Relaxed structures: I-42d ZnSnAs2(100) on Pm-3m BaSnO3(100)

1 cell of ZnSnAs2(100) on 4 of BaSnO3(100), with [010] along [011]; the film is strained by −0.3% and −0.4% in the plane and +0.4% along its normal. The learned potential PET-MAD placed the film on the substrate, for up to three pairs of terminations. DFT then relaxed up to 6 Å on each side of the interface, with the rest of the substrate held and the rest of the film rigid, and the same atoms of each slab alone.

The interface (32 As, 20 Ba, 60 O, 36 Sn and 16 Zn atoms), relaxed in r2SCAN+rVV10:
164
Lattice="4.1233 4.1233 0 -8.2465 8.2465 0 0 0 57.6" pbc="T T F"
O 2.059 2.06 6.92
O -2.065 6.183 6.92
O 2.059 6.183 6.92
O -2.065 10.307 6.92
Ba -4.122 4.122 7.044
Ba 0.001 4.122 7.044
Ba -8.245 8.245 7.044
Ba -4.122 8.245 7.044
O 0 2.06 8.981
Sn 2.06 2.059 8.959
O -2.061 4.122 8.981
O 2.062 4.122 8.981
O -4.123 6.183 8.981
Sn -2.063 6.183 8.959
O 0 6.183 8.981
Sn 2.061 6.183 8.959
O -6.184 8.245 8.981
O -2.061 8.245 8.981
O -4.123 10.306 8.981
Sn -2.063 10.306 8.959
O -2.063 2.062 11.03
O 2.061 2.062 11.03
O -6.186 6.185 11.03
O -2.063 6.185 11.03
Ba -0.003 4.12 11.059
Ba 4.121 4.12 11.059
Ba -4.126 8.244 11.059
Ba -0.002 8.244 11.059
Sn -2.062 2.062 13.093
O 0 2.062 13.093
Sn 2.062 2.062 13.093
O -2.062 4.123 13.093
O 2.062 4.123 13.093
Sn -6.185 6.185 13.093
O -4.123 6.185 13.093
Sn -2.062 6.185 13.093
O 0 6.185 13.093
O -6.185 8.246 13.093
O -2.062 8.246 13.093
O -4.123 10.308 13.093
Ba 0 0 15.155
O -2.062 2.062 15.155
O 2.062 2.062 15.155
Ba -4.123 4.123 15.155
Ba 0 4.123 15.155
O -6.185 6.185 15.155
O -2.062 6.185 15.155
Ba -4.123 8.246 15.155
Sn -2.062 2.062 17.216
O 0 2.062 17.216
Sn 2.062 2.062 17.216
O -2.062 4.123 17.216
O 2.062 4.123 17.216
Sn -6.185 6.185 17.216
O -4.123 6.185 17.216
Sn -2.062 6.185 17.216
O 0 6.185 17.216
O -6.185 8.246 17.216
O -2.062 8.246 17.216
O -4.123 10.308 17.216
Ba 0 0 19.278
O -2.062 2.062 19.278
O 2.062 2.062 19.278
Ba -4.123 4.123 19.278
Ba 0 4.123 19.278
O -6.185 6.185 19.278
O -2.062 6.185 19.278
Ba -4.123 8.246 19.278
O -2.032 8.251 21.249
Sn -2.054 2.058 21.344
O 0.005 2.083 21.327
Sn 2.057 2.066 21.346
O 2.09 4.121 21.293
O -4.13 6.216 21.336
Sn -2.057 6.192 21.326
O 0.013 6.15 21.344
O -4.135 10.29 21.334
Sn -2.066 10.302 21.336
O -2.077 4.123 21.383
O -6.207 8.247 21.387
Ba -4.13 12.351 23.343
Ba -4.144 4.144 23.369
Ba 0.025 4.153 23.378
O 2.138 6.059 23.425
O -2.063 6.332 23.361
Ba -4.067 8.22 23.352
O -2.151 10.177 23.407
O 2.015 2.181 23.451
O -1.944 4.128 25.116
O -5.963 8.243 25.102
O -4.098 6.062 25.285
O -0.066 6.314 25.281
Sn -2.085 6.135 25.411
Sn -6.111 6.268 25.462
Sn 1.92 6.302 25.465
Sn -6.224 10.163 25.502
O 1.866 4.074 25.635
O -2.262 8.301 25.648
O -0.051 1.536 25.677
O -4.104 10.81 25.651
Sn 3.389 4.112 27.047
Zn -2.108 8.345 27.62
As -1.652 2.348 28.122
As -1.867 6.031 28.142
As -6.09 6.541 28.206
As -5.84 10.13 28.196
Zn 0.431 2.108 29.577
Sn 0.34 6.1 29.584
Sn -3.977 6.115 29.662
Zn -3.882 10.171 29.664
As -8.03 8.209 30.926
As 0.135 3.976 31.104
As -3.792 8.258 31.141
As -3.914 4.025 31.227
Zn -1.836 4.084 32.559
Sn 2.287 4.082 32.563
Sn -5.963 8.203 32.562
Zn -1.839 8.202 32.554
As -1.839 6.143 33.889
As -1.744 2.124 34.027
As -1.932 10.159 34.026
As -5.96 10.265 34.165
Zn 0.223 2.017 35.491
Sn -3.898 6.144 35.499
Sn 0.222 6.141 35.498
Zn -3.898 10.269 35.495
As -8.023 8.205 36.825
As 0.13 3.974 36.962
As -3.806 8.309 36.963
As -3.898 4.08 37.101
Zn -1.836 4.084 38.431
Sn 2.287 4.082 38.435
Sn -5.963 8.203 38.435
Zn -1.839 8.202 38.427
As -1.839 6.143 39.762
As -1.744 2.124 39.9
As -1.932 10.159 39.899
As -5.96 10.265 40.038
Zn 0.223 2.017 41.363
Sn -3.898 6.144 41.371
Sn 0.222 6.141 41.371
Zn -3.898 10.269 41.367
As -8.023 8.205 42.698
As 0.13 3.974 42.835
As -3.806 8.309 42.836
As -3.898 4.08 42.974
Zn -1.836 4.084 44.304
Sn 2.287 4.082 44.308
Sn -5.963 8.203 44.307
Zn -1.839 8.202 44.299
As -1.856 6.156 45.641
As -1.979 10.115 45.706
As -1.709 2.111 45.809
As -5.955 10.308 45.903
Sn -3.973 6.083 47.197
Zn -3.881 10.369 47.224
Zn 0.274 2.207 47.317
Sn 0.219 6.073 47.286
As -7.211 8.226 48.502
As -4.693 8.301 48.523
As 0.485 4.048 48.922
As -0.039 8.199 48.893
Zn -1.824 4.049 49.05
Sn -6.01 7.491 50.677

The strained slab of I-42d ZnSnAs2(100) alone (32 As, 16 Sn and 16 Zn atoms), relaxed in r2SCAN+rVV10:
64
Lattice="4.1233 4.1233 0 -8.2465 8.2465 0 0 0 38.4" pbc="T T F"
Sn 1.31 4.075 7.041
Zn -1.852 8.249 8.561
As -1.827 5.907 8.725
As -5.978 6.436 8.684
As 2.335 2.882 9.103
As 2.395 5.401 9.084
Sn -3.956 6.158 10.334
Zn -3.677 10.346 10.316
Zn 0.37 2.076 10.41
Sn 0.182 6.094 10.428
As -7.977 8.242 11.718
As -3.811 8.355 11.805
As 0.086 3.97 11.912
As -3.888 4.096 11.975
Zn -1.834 4.118 13.319
Sn 2.288 4.116 13.323
Sn -5.961 8.237 13.323
Zn -1.837 8.236 13.315
As -1.837 6.177 14.649
As -1.743 2.158 14.787
As -6.053 6.07 14.787
As -5.958 10.299 14.925
Zn 0.224 2.051 16.251
Sn -3.897 6.178 16.259
Sn 0.224 6.175 16.259
Zn -3.896 10.303 16.255
As -8.022 8.239 17.586
As 0.131 4.008 17.723
As -3.804 8.343 17.724
As -3.897 4.114 17.862
Zn -1.834 4.118 19.191
Sn 2.288 4.116 19.195
Sn -5.961 8.237 19.195
Zn -1.837 8.236 19.187
As -1.837 6.177 20.522
As -1.743 2.158 20.66
As -6.053 6.07 20.659
As -5.958 10.299 20.798
Zn 0.224 2.051 22.123
Sn -3.897 6.178 22.132
Sn 0.224 6.175 22.131
Zn -3.896 10.303 22.128
As -8.022 8.239 23.458
As 0.131 4.008 23.595
As -3.804 8.343 23.596
As -3.897 4.114 23.734
Zn -1.834 4.118 25.064
Sn 2.288 4.116 25.068
Sn -5.961 8.237 25.068
Zn -1.837 8.236 25.06
As -1.855 6.19 26.401
As -1.978 10.149 26.466
As -1.707 2.144 26.57
As -5.954 10.342 26.664
Sn -3.971 6.117 27.957
Sn 0.221 6.106 28.046
Zn -3.879 10.402 27.984
Zn 0.275 2.24 28.078
As -7.209 8.26 29.262
As -4.691 8.334 29.283
As 0.487 4.082 29.683
As -0.038 8.233 29.653
Zn -1.823 4.082 29.81
Sn -6.008 7.525 31.437

The interface (32 As, 20 Ba, 60 O, 36 Sn and 16 Zn atoms), relaxed in r2SCAN+rVV10:
164
Lattice="4.1233 4.1233 0 -8.2465 8.2465 0 0 0 57.6" pbc="T T F"
O -0.001 2.059 6.804
Sn 2.06 2.06 6.822
O -2.059 4.122 6.804
O 2.064 4.122 6.804
O -4.124 6.182 6.804
Sn -2.063 6.184 6.822
O -0.001 6.182 6.804
Sn 2.06 6.184 6.822
O -6.182 8.245 6.804
O -2.059 8.245 6.804
O -4.124 10.306 6.804
Sn -2.063 10.307 6.822
O 2.062 2.061 8.848
Ba -0.002 4.12 8.795
O -2.062 6.184 8.848
O 2.062 6.184 8.848
Ba -4.125 8.243 8.795
Ba -0.002 8.243 8.795
O -2.062 10.307 8.848
Ba -4.125 12.366 8.795
O 0.001 2.061 10.904
O -2.059 4.122 10.905
O 2.064 4.122 10.905
O -4.122 6.184 10.904
Sn -2.061 6.183 10.91
O 0.001 6.184 10.904
Sn 2.062 6.183 10.91
O -6.183 8.245 10.905
O -2.059 8.245 10.905
Sn -6.184 10.306 10.91
O -4.123 10.308 10.904
Sn -2.061 10.306 10.91
Ba 0 0 12.965
O -2.062 2.062 12.965
O 2.062 2.062 12.965
Ba -4.123 4.123 12.965
Ba 0 4.123 12.965
O -6.185 6.185 12.965
O -2.062 6.185 12.965
Ba -4.123 8.246 12.965
Sn -2.062 2.062 15.027
O 0 2.062 15.027
Sn 2.062 2.062 15.027
O -2.062 4.123 15.027
O 2.062 4.123 15.027
Sn -6.185 6.185 15.027
O -4.123 6.185 15.027
Sn -2.062 6.185 15.027
O 0 6.185 15.027
O -6.185 8.246 15.027
O -2.062 8.246 15.027
O -4.123 10.308 15.027
Ba 0 0 17.088
O -2.062 2.062 17.088
O 2.062 2.062 17.088
Ba -4.123 4.123 17.088
Ba 0 4.123 17.088
O -6.185 6.185 17.088
O -2.062 6.185 17.088
Ba -4.123 8.246 17.088
Sn -2.062 2.062 19.15
O 0 2.062 19.15
Sn 2.062 2.062 19.15
O -2.062 4.123 19.15
O 2.062 4.123 19.15
Sn -6.185 6.185 19.15
O -4.123 6.185 19.15
Sn -2.062 6.185 19.15
O 0 6.185 19.15
O -6.185 8.246 19.15
O -2.062 8.246 19.15
O -4.123 10.308 19.15
O -2.063 2.063 21.195
O 2.045 2.077 21.227
Ba -4.128 4.13 21.193
Ba -0.002 4.127 21.186
O -6.18 6.186 21.192
O -2.047 6.168 21.233
Ba -4.121 8.243 21.197
Ba -4.118 12.363 21.191
Sn -2.059 2.065 23.248
O -6.186 8.223 23.246
O -2.059 8.265 23.238
O -0.033 2.062 23.306
O -2.056 4.096 23.294
O 2.055 4.157 23.295
O -4.144 6.18 23.278
Sn -2.063 6.191 23.297
O 0.038 6.186 23.319
Sn -6.184 10.303 23.281
O -4.104 10.312 23.257
Sn -2.064 10.305 23.259
Ba 0.015 4.112 25.241
Ba -4.153 4.159 25.256
O -2.057 6.205 25.272
Ba -4.149 8.26 25.277
O -6.177 10.295 25.252
Ba -4.101 12.33 25.264
O -2.078 10.291 25.384
O -2.039 2.08 25.513
Zn -6.191 6.204 27.38
Sn 2.05 6.149 27.6
As 2.035 3.746 28.222
As -2.049 4.485 28.236
As -2.063 8.039 28.211
As -6.261 8.455 28.193
Zn 0.056 4.149 29.74
Zn -4.125 12.351 29.679
Sn -4.154 4.187 29.845
Sn -4.205 8.279 29.758
As -0.022 2.061 31.059
As -0.105 6.096 31.226
As -4.042 10.442 31.222
As -4.138 6.252 31.407
Sn -2.075 2.088 32.685
Sn 2.046 2.086 32.685
Zn -6.201 6.208 32.677
Zn -2.074 6.213 32.682
As -2.077 8.272 34.012
As -1.983 4.253 34.15
As -6.293 8.165 34.149
As 2.048 4.147 34.288
Zn -0.013 0.028 35.618
Sn -4.139 4.147 35.621
Zn -0.016 4.146 35.614
Sn -4.136 8.273 35.622
As -0.015 2.087 36.948
As -0.109 6.103 37.085
As -4.044 10.438 37.086
As -4.137 6.209 37.224
Zn -6.201 6.208 38.55
Sn -2.075 2.088 38.558
Sn 2.046 2.086 38.558
Zn -2.074 6.213 38.554
As -2.077 8.272 39.885
As -1.983 4.253 40.022
As -6.293 8.165 40.022
As 2.048 4.147 40.16
Zn -0.013 0.028 41.49
Sn -4.139 4.147 41.494
Zn -0.016 4.146 41.486
Sn -4.136 8.273 41.494
As -0.015 2.087 42.821
As -0.109 6.103 42.958
As -4.044 10.438 42.959
As -4.137 6.209 43.097
Sn -2.075 2.088 44.43
Sn 2.046 2.086 44.43
Zn -6.201 6.208 44.422
Zn -2.074 6.213 44.427
As -6.341 8.121 45.829
As -2.095 8.285 45.763
As -1.947 4.239 45.932
As 2.053 4.191 46.026
Zn 0.004 0.128 47.346
Sn -4.211 8.212 47.32
Zn 0.035 4.335 47.44
Sn -0.019 8.202 47.409
As 0.797 2.109 48.625
As -4.931 10.43 48.645
As -4.401 6.205 49.016
As 0.247 6.177 49.045
Zn -2.063 6.178 49.172
Sn -6.248 9.62 50.799

The interface (32 As, 20 Ba, 60 O, 36 Sn and 16 Zn atoms), relaxed in r2SCAN+rVV10:
164
Lattice="4.1233 4.1233 0 -8.2465 8.2465 0 0 0 57.6" pbc="T T F"
O 2.059 2.06 6.88
O -2.065 6.183 6.88
O 2.059 6.183 6.88
O -2.065 10.307 6.88
Ba -4.122 4.122 7.004
Ba 0.001 4.122 7.004
Ba -8.245 8.245 7.004
Ba -4.122 8.245 7.004
O 0 2.06 8.94
Sn 2.06 2.059 8.919
O -2.061 4.122 8.941
O 2.062 4.122 8.941
O -4.123 6.183 8.94
Sn -2.063 6.183 8.919
O 0 6.183 8.94
Sn 2.061 6.183 8.919
O -6.184 8.245 8.941
O -2.061 8.245 8.941
O -4.123 10.306 8.94
Sn -2.063 10.306 8.919
O -2.063 2.062 10.99
O 2.061 2.062 10.99
Ba -0.003 4.12 11.019
Ba 4.121 4.12 11.019
O -6.186 6.185 10.99
O -2.063 6.185 10.99
Ba -4.126 8.244 11.019
Ba -0.002 8.244 11.019
Sn -2.062 2.062 13.053
O 0 2.062 13.053
Sn 2.062 2.062 13.053
O -2.062 4.123 13.053
O 2.062 4.123 13.053
Sn -6.185 6.185 13.053
O -4.123 6.185 13.053
Sn -2.062 6.185 13.053
O 0 6.185 13.053
O -6.185 8.246 13.053
O -2.062 8.246 13.053
O -4.123 10.308 13.053
Ba 0 0 15.115
O -2.062 2.062 15.115
O 2.062 2.062 15.115
Ba -4.123 4.123 15.115
Ba 0 4.123 15.115
O -6.185 6.185 15.115
O -2.062 6.185 15.115
Ba -4.123 8.246 15.115
Sn -2.062 2.062 17.176
O 0 2.062 17.176
Sn 2.062 2.062 17.176
O -2.062 4.123 17.176
O 2.062 4.123 17.176
Sn -6.185 6.185 17.176
O -4.123 6.185 17.176
Sn -2.062 6.185 17.176
O 0 6.185 17.176
O -6.185 8.246 17.176
O -2.062 8.246 17.176
O -4.123 10.308 17.176
Ba 0 0 19.238
O -2.062 2.062 19.238
O 2.062 2.062 19.238
Ba -4.123 4.123 19.238
Ba 0 4.123 19.238
O -6.185 6.185 19.238
O -2.062 6.185 19.238
Ba -4.123 8.246 19.238
O 0.005 2.039 21.276
O -2.061 4.12 21.302
O 2.058 4.111 21.337
O -4.126 6.163 21.313
Sn -2.065 6.173 21.303
O -0.002 6.185 21.301
Sn 2.064 6.179 21.288
O -6.156 8.235 21.315
O -2.085 8.242 21.34
Sn -6.184 10.296 21.301
O -4.121 10.322 21.318
Sn -2.06 10.303 21.299
O -2.024 2.085 23.332
Ba -0.006 0.01 23.384
Ba 0.006 4.101 23.363
O -6.192 6.193 23.386
O -2.051 6.18 23.378
Ba -4.113 8.236 23.381
Ba -0.003 8.195 23.381
O -6.225 10.227 23.378
O -0.008 6.049 25.314
O -4.104 6.271 25.309
Sn 2.052 2.174 25.421
O 2.142 4.163 25.365
Sn -2.064 5.98 25.426
Sn -6.164 6.176 25.416
Sn 2.049 6.162 25.374
O -4.121 10.27 25.352
O -0.017 2.123 25.471
O -2.241 4.019 25.503
O -1.931 8.262 25.617
O -6.234 8.351 25.714
As -1.822 7.689 27.409
As -6.396 7.746 27.531
Sn 3.558 4.303 28.463
Sn -4.046 8.616 28.529
Zn -4.123 4.449 28.741
Zn 0.867 4.253 29.027
As 0.31 6.42 29.911
As 0.357 2.155 30.021
As -3.971 6.422 30.061
As -3.882 10.621 30.193
Zn -5.952 6.37 31.532
Sn -1.805 6.367 31.532
Zn -5.906 10.461 31.534
Sn -1.748 2.27 31.558
As -5.955 8.434 32.866
As 2.198 4.204 33.003
As -1.737 8.539 33.004
As -1.83 4.31 33.142
Zn -3.894 4.309 34.468
Zn 0.233 4.313 34.472
Sn -8.014 8.435 34.476
Sn -3.894 8.433 34.476
As 0.23 6.373 35.802
As 0.324 2.354 35.94
As -3.987 6.266 35.94
As -3.892 10.495 36.078
Sn -1.832 2.248 37.412
Zn -5.952 6.375 37.408
Sn -1.83 6.373 37.412
Zn -5.955 10.493 37.404
As -5.955 8.434 38.739
As 2.198 4.204 38.876
As -1.737 8.539 38.877
As -1.83 4.31 39.015
Zn -3.894 4.309 40.34
Zn 0.233 4.313 40.344
Sn -8.014 8.435 40.348
Sn -3.894 8.433 40.348
As 0.23 6.373 41.675
As 0.324 2.354 41.813
As -3.987 6.266 41.812
As -3.892 10.495 41.951
Sn -1.832 2.248 43.284
Zn -5.952 6.375 43.281
Sn -1.83 6.373 43.285
Zn -5.955 10.493 43.276
As -5.955 8.434 44.611
As 2.198 4.204 44.748
As -1.737 8.539 44.749
As -1.83 4.31 44.887
Zn -3.873 4.343 46.15
Zn 0.238 4.283 46.222
Sn -8.002 8.366 46.225
Sn -3.938 8.395 46.269
As 0.29 6.429 47.386
As 0.255 2.269 47.652
As -3.832 6.215 47.73
As -3.937 10.466 47.966
Zn -1.765 9.527 48.727
Zn 2.118 2.924 48.999
Sn -1.892 2.472 49.148
Sn -1.617 6.8 49.121
As 1.459 4.537 50.696
As -1.042 4.616 50.671

The strained slab of I-42d ZnSnAs2(100) alone (32 As, 16 Sn and 16 Zn atoms), relaxed in r2SCAN+rVV10:
64
Lattice="4.1233 4.1233 0 -8.2465 8.2465 0 0 0 38.4" pbc="T T F"
As -6.219 7.526 7.404
As -2.01 9.157 7.4
Sn 3.943 4.007 8.932
Sn -4.082 8.392 8.935
Zn -0.418 8.492 9.11
Zn 1.211 4.144 9.339
As 0.299 6.315 10.12
As 0.4 2.093 10.331
As -3.881 6.249 10.433
As -3.938 10.35 10.674
Sn -1.759 2.197 11.822
Zn -5.913 6.276 11.842
Sn -1.726 6.259 11.857
Zn -5.981 10.371 11.912
As -5.927 8.336 13.189
As 2.226 4.106 13.326
As -1.709 8.441 13.327
As -1.802 4.211 13.465
Zn -3.866 4.21 14.791
Zn 0.261 4.215 14.795
Sn -7.987 8.336 14.799
Sn -3.866 8.334 14.799
As 0.258 6.274 16.125
As 0.352 2.256 16.263
As -3.959 6.167 16.262
As -3.864 10.396 16.401
Sn -1.804 2.149 17.735
Zn -5.924 6.277 17.731
Sn -1.802 6.275 17.735
Zn -5.927 10.395 17.727
As -5.927 8.336 19.062
As 2.226 4.106 19.199
As -1.709 8.441 19.2
As -1.802 4.211 19.338
Zn -3.866 4.21 20.663
Zn 0.261 4.215 20.667
Sn -7.987 8.336 20.671
Sn -3.866 8.334 20.671
As 0.258 6.274 21.998
As 0.352 2.256 22.136
As -3.959 6.167 22.135
As -3.864 10.396 22.274
Sn -1.804 2.149 23.607
Zn -5.924 6.277 23.604
Sn -1.802 6.275 23.608
Zn -5.927 10.395 23.599
As -5.927 8.336 24.934
As 2.226 4.106 25.071
As -1.709 8.441 25.072
As -1.802 4.211 25.21
Zn -3.845 4.244 26.472
Zn 0.266 4.184 26.545
Sn -7.974 8.267 26.548
Sn -3.91 8.296 26.592
As 0.318 6.331 27.709
As 0.283 2.171 27.975
As -3.804 6.117 28.053
As -3.909 10.367 28.289
Zn -1.737 9.429 29.05
Zn 2.147 2.826 29.322
Sn -1.589 6.701 29.444
Sn -1.864 2.374 29.471
As 1.487 4.438 31.019
As -1.014 4.518 30.994
